Relaxed structures: I41/amd Sn(100) on Pm-3m NbRh3(100)

4 cells of Sn(100) on 5 of NbRh3(100), with [012] along [012]; the film is strained by +4.6% and −4.2% in the plane and +0.3% along its normal. The learned potential PET-MAD placed the film on the substrate, for up to three pairs of terminations. DFT then relaxed up to 6 Å on each side of the interface, with the rest of the substrate held and the rest of the film rigid, and the same atoms of each slab alone.

The interface (Nb15Rh45Sn32), relaxed in r2SCAN+rVV10:
92
Lattice="3.8597 7.7194 0 -7.7194 3.8597 0 0 0 33.6" pbc="T T F"
Rh -1.93 1.93 6.657
Nb -7.717 3.859 6.704
Nb -3.857 3.859 6.704
Nb 0.002 3.859 6.704
Rh -5.789 5.789 6.657
Rh -1.93 5.789 6.657
Rh 1.93 5.789 6.657
Nb -3.857 7.719 6.704
Nb 0.002 7.719 6.704
Rh -1.93 9.649 6.657
Rh -0.001 1.928 8.515
Rh -5.791 3.86 8.516
Rh -1.932 3.86 8.516
Rh 1.928 3.86 8.516
Rh -3.86 5.788 8.515
Rh -0.001 5.788 8.515
Rh -1.932 7.719 8.516
Rh 1.928 7.719 8.516
Rh -3.86 9.648 8.515
Rh -0.001 9.648 8.515
Nb -0.001 0.001 10.504
Rh -1.929 1.93 10.465
Nb -3.86 3.86 10.504
Nb -0.001 3.86 10.504
Rh -5.789 5.789 10.465
Rh -1.929 5.789 10.465
Rh 1.93 5.789 10.465
Nb -3.86 7.72 10.504
Nb -0.001 7.72 10.504
Rh -1.929 9.649 10.465
Rh -3.859 1.93 12.37
Rh -0.001 1.939 12.381
Rh -5.781 3.863 12.383
Rh -1.927 3.865 12.385
Rh 1.93 3.86 12.37
Rh -3.854 5.788 12.385
Rh -0.004 5.791 12.386
Rh -1.932 7.714 12.385
Rh 1.921 7.716 12.382
Rh -3.858 9.641 12.381
Nb 0.001 0 14.347
Rh -1.97 1.946 14.325
Nb -3.865 3.839 14.34
Nb 0.022 3.852 14.341
Rh 1.911 5.747 14.329
Rh -5.769 5.832 14.329
Rh -1.929 5.79 14.343
Nb -3.88 7.728 14.341
Nb 0.007 7.741 14.34
Rh -1.888 9.633 14.325
Rh -5.801 3.879 16.14
Rh 1.944 7.701 16.141
Rh -0.021 1.914 16.151
Rh -1.905 3.848 16.187
Rh -3.862 5.767 16.199
Rh 0.004 5.812 16.198
Rh -1.952 7.731 16.187
Rh -3.837 9.666 16.151
Rh -3.858 1.931 16.441
Rh -5.788 7.72 16.436
Sn -1.735 1.592 18.168
Sn -0.19 4.203 18.242
Sn -6.115 5.564 18.167
Sn 2.263 6.016 18.169
Sn -3.663 7.377 18.243
Sn -2.12 9.989 18.168
Sn -3.473 4.089 18.255
Sn -0.38 7.492 18.253
Sn -1.829 1.278 21.143
Sn -6.469 5.586 21.145
Sn 2.639 5.99 21.146
Sn -2.002 10.299 21.142
Sn -3.128 4.065 21.197
Sn -0.069 4.509 21.185
Sn -3.761 7.067 21.187
Sn -0.703 7.511 21.197
Sn -2.35 2.275 24.128
Sn 0.455 3.502 24.127
Sn -6.299 4.467 24.127
Sn -3.315 5.169 24.128
Sn -0.51 6.397 24.127
Sn 2.474 7.099 24.128
Sn -4.28 8.064 24.128
Sn -1.474 9.292 24.127
Sn -1.94 1.007 26.909
Sn -2.905 3.902 26.909
Sn 0.014 4.793 26.906
Sn -6.74 5.758 26.906
Sn 2.884 5.832 26.909
Sn -3.87 6.797 26.909
Sn -0.951 7.688 26.906
Sn -1.916 10.583 26.906

The strained slab of I41/amd Sn(100) alone (Sn32), relaxed in r2SCAN+rVV10:
32
Lattice="3.8597 7.7194 0 -7.7194 3.8597 0 0 0 21.6" pbc="T T F"
Sn -2.4 2.433 6.643
Sn 0.508 3.359 6.642
Sn -6.246 4.324 6.641
Sn -3.365 5.327 6.641
Sn -0.457 6.254 6.642
Sn 2.425 7.257 6.641
Sn -4.33 8.222 6.64
Sn -1.421 9.149 6.641
Sn -1.933 1.025 9.357
Sn -2.897 3.921 9.357
Sn 0.039 4.764 9.357
Sn -6.716 5.728 9.357
Sn 2.893 5.85 9.356
Sn -3.863 6.815 9.356
Sn -0.927 7.658 9.357
Sn -1.891 10.553 9.357
Sn -2.35 2.274 12.3
Sn 0.456 3.501 12.299
Sn -6.299 4.466 12.299
Sn -3.314 5.169 12.3
Sn -0.509 6.396 12.299
Sn 2.475 7.099 12.3
Sn -4.279 8.064 12.3
Sn -1.474 9.291 12.299
Sn -1.94 1.007 15.081
Sn -2.905 3.901 15.081
Sn 0.015 4.793 15.078
Sn -6.74 5.758 15.078
Sn 2.885 5.831 15.081
Sn -3.87 6.796 15.081
Sn -0.95 7.687 15.078
Sn -1.915 10.582 15.078

The interface (Nb15Rh45Sn32), relaxed in r2SCAN+rVV10:
92
Lattice="3.8597 7.7194 0 -7.7194 3.8597 0 0 0 33.6" pbc="T T F"
Rh -3.858 1.93 6.594
Rh 0.002 1.93 6.594
Rh -5.787 3.857 6.594
Rh -1.927 3.857 6.594
Rh -3.858 5.789 6.594
Rh 0.002 5.789 6.594
Rh -5.787 7.717 6.594
Rh -1.927 7.717 6.594
Rh 1.932 7.717 6.594
Rh -3.858 9.649 6.594
Nb 0 0 8.35
Rh -1.93 1.929 8.391
Nb -3.859 3.859 8.35
Nb 0 3.859 8.35
Rh -5.79 5.788 8.391
Rh -1.93 5.788 8.391
Rh 1.93 5.788 8.391
Nb -3.859 7.719 8.35
Nb 0 7.719 8.35
Rh -1.93 9.648 8.391
Rh -3.859 1.929 10.326
Rh 0.001 1.929 10.326
Rh -5.791 3.859 10.327
Rh -1.931 3.859 10.327
Rh 1.929 3.859 10.327
Rh -3.859 5.788 10.326
Rh 0.001 5.789 10.326
Rh -1.931 7.719 10.327
Rh 1.929 7.719 10.327
Rh -3.859 9.648 10.326
Rh -1.93 1.929 12.25
Nb -3.854 3.859 12.203
Nb -0.001 3.854 12.203
Nb -3.86 7.719 12.2
Nb 0.001 7.723 12.203
Nb 3.854 7.718 12.203
Rh -5.793 5.787 12.253
Rh -1.928 5.786 12.252
Rh 1.929 5.792 12.252
Rh -1.925 9.65 12.253
Rh -3.845 1.924 14.211
Rh -0.014 1.935 14.211
Rh -1.932 3.847 14.213
Rh -5.79 3.859 14.215
Rh -3.861 5.809 14.208
Rh 0 5.789 14.22
Rh -5.773 7.72 14.208
Rh -1.947 7.718 14.208
Rh 1.932 7.732 14.213
Rh -3.858 9.629 14.208
Nb -3.873 3.891 15.962
Nb 0.035 3.873 15.967
Nb -0.034 7.705 15.966
Nb -3.845 11.547 15.962
Rh -5.82 5.796 16.129
Rh -1.938 5.763 16.135
Rh 1.938 5.816 16.134
Nb -3.859 7.72 16.058
Rh -1.899 9.642 16.13
Rh -1.93 1.929 16.252
Sn 0.184 1.598 18.269
Sn -4.041 2.263 18.269
Sn -1.587 4.07 18.276
Sn 1.75 4.256 18.303
Sn -4.274 5.572 18.299
Sn -1.747 7.324 18.304
Sn 1.59 7.51 18.274
Sn -3.442 9.868 18.302
Sn -1.25 4.058 21.249
Sn -4.57 5.594 21.249
Sn 1.26 7.525 21.247
Sn 0.104 1.295 21.256
Sn -3.953 2.569 21.255
Sn 1.84 4.532 21.259
Sn -1.829 7.05 21.26
Sn -3.139 9.847 21.251
Sn -0.427 2.279 24.24
Sn -4.376 4.471 24.239
Sn -1.392 5.174 24.24
Sn 1.414 6.401 24.239
Sn -5.341 7.366 24.239
Sn -2.357 8.069 24.24
Sn 0.449 9.296 24.239
Sn -3.321 10.963 24.24
Sn -0.017 1.012 27.021
Sn -3.852 2.868 27.018
Sn -0.982 3.906 27.021
Sn 1.938 4.798 27.018
Sn -4.817 5.763 27.018
Sn -1.947 6.801 27.021
Sn 0.973 7.692 27.018
Sn -2.912 9.696 27.021
